Relaxed structures: P-6m2 MoP(10-10) on Im-3m W(100)

5 cells of MoP(10-10) on 5 of W(100), with [2-42-3] along [02-1]; the film is strained by −0.7% and −2.2% in the plane and +0.9% along its normal. The learned potential PET-MAD placed the film on the substrate, for up to three pairs of terminations. DFT then relaxed up to 6 Å on each side of the interface, with the rest of the substrate held and the rest of the film rigid, and the same atoms of each slab alone.

The interface (25 Mo, 25 P and 40 W atoms), relaxed in r2SCAN+rVV10:
90
Lattice="3.1589 6.3177 0 -6.3177 3.1589 0 0 0 38.4" pbc="T T F"
W -1.573 1.579 6.796
W -4.732 4.738 6.796
W -1.573 4.738 6.796
W 1.586 4.738 6.796
W -1.573 7.897 6.796
W -6.315 3.159 8.191
W -3.156 3.159 8.191
W 0.002 3.159 8.191
W -3.156 6.318 8.191
W 0.002 6.318 8.191
W -1.579 1.58 9.841
W -4.738 4.738 9.841
W -1.579 4.738 9.841
W 1.58 4.738 9.841
W -1.579 7.897 9.841
W 0 0 11.385
W -3.159 3.159 11.385
W 0 3.159 11.385
W -3.159 6.318 11.385
W 0 6.318 11.385
W -1.581 1.579 12.978
W -4.737 4.739 12.978
W -1.578 4.738 12.982
W 1.58 4.739 12.967
W -1.58 7.898 12.982
W -6.302 3.162 14.544
W -0.016 3.156 14.544
W -3.155 6.301 14.547
W -0.004 6.335 14.547
W -3.159 3.159 14.553
W 1.579 4.738 16.031
W -1.587 1.589 16.165
W -4.731 4.729 16.165
W -1.587 4.734 16.169
W -1.572 7.902 16.169
W -3.159 3.159 17.749
W 0.086 3.25 17.686
W 0.105 6.227 17.691
W 3.072 6.227 17.686
W -3.265 6.41 17.69
P 1.578 4.739 19.165
P -1.076 2.785 19.635
P -5.244 3.537 19.635
P -2.762 5.186 19.595
P -0.399 7.453 19.594
Mo -0.552 5.05 20.525
Mo -5.003 5.748 20.536
Mo 1.842 6.891 20.535
Mo -2.608 7.589 20.525
Mo -3.16 3.16 20.741
P 0.325 3.775 22.378
P 2.831 5.705 22.378
P -1.58 6.319 22.36
P -2.201 1.864 22.48
P -4.119 4.456 22.48
Mo -0.001 1.581 23.374
Mo -1.885 4.112 23.388
Mo 0.617 5.984 23.363
Mo -3.778 6.654 23.363
Mo -1.276 8.526 23.388
P -0.948 2.844 25.237
P -5.371 3.476 25.237
P 1.579 4.74 25.237
P -2.844 5.371 25.237
P -0.316 7.267 25.237
Mo -1.266 0.635 26.19
Mo 1.261 2.53 26.19
Mo -3.161 3.162 26.19
Mo -0.634 5.057 26.19
Mo -2.53 7.584 26.19
P -2.215 1.899 28.058
P 0.312 3.794 28.058
P -4.11 4.426 28.058
P 2.839 5.69 28.058
P -1.583 6.321 28.058
Mo -0.005 1.584 29.004
Mo -4.427 2.215 29.004
Mo -1.9 4.111 29.004
Mo 0.627 6.006 29.004
Mo -3.796 6.638 29.004
P -0.955 2.845 30.906
P -5.377 3.477 30.906
P 1.572 4.741 30.906
P -2.85 5.372 30.906
P -0.323 7.268 30.906
Mo -1.271 0.635 31.651
Mo 1.256 2.53 31.651
Mo -3.166 3.162 31.651
Mo -0.639 5.057 31.651
Mo -2.534 7.584 31.651

The strained slab of P-6m2 MoP(10-10) alone (25 Mo and 25 P atoms), relaxed in r2SCAN+rVV10:
50
Lattice="3.1589 6.3177 0 -6.3177 3.1589 0 0 0 25.6" pbc="T T F"
P -0.951 2.847 6.721
P -5.374 3.479 6.721
P 1.576 4.742 6.721
P -2.847 5.374 6.721
P -0.32 7.269 6.721
Mo -1.267 0.636 7.777
Mo 1.26 2.531 7.777
Mo -3.162 3.163 7.777
Mo -0.635 5.058 7.777
Mo -2.531 7.585 7.777
P -2.215 1.899 9.593
P 0.312 3.794 9.593
P -4.11 4.426 9.593
P 2.839 5.69 9.593
P -1.583 6.322 9.593
Mo -0.004 1.583 10.549
Mo -4.426 2.215 10.549
Mo -1.899 4.11 10.549
Mo 0.628 6.006 10.549
Mo -3.794 6.638 10.549
P -0.951 2.847 12.41
P -5.373 3.478 12.41
P 1.576 4.742 12.41
P -2.846 5.374 12.41
P -0.319 7.269 12.41
Mo -1.269 0.637 13.362
Mo 1.258 2.533 13.362
Mo -3.164 3.164 13.362
Mo -0.637 5.06 13.362
Mo -2.532 7.587 13.362
P -2.217 1.901 15.229
P 0.31 3.797 15.229
P -4.113 4.428 15.229
P 2.837 5.692 15.229
P -1.586 6.324 15.229
Mo -0.008 1.586 16.176
Mo -4.43 2.218 16.176
Mo -1.903 4.113 16.176
Mo 0.624 6.008 16.176
Mo -3.798 6.64 16.176
P -0.957 2.848 18.078
P -5.38 3.48 18.078
P 1.57 4.743 18.078
P -2.853 5.375 18.078
P -0.325 7.27 18.078
Mo -1.274 0.638 18.823
Mo 1.254 2.533 18.823
Mo -3.169 3.164 18.823
Mo -0.642 5.06 18.823
Mo -2.537 7.587 18.823
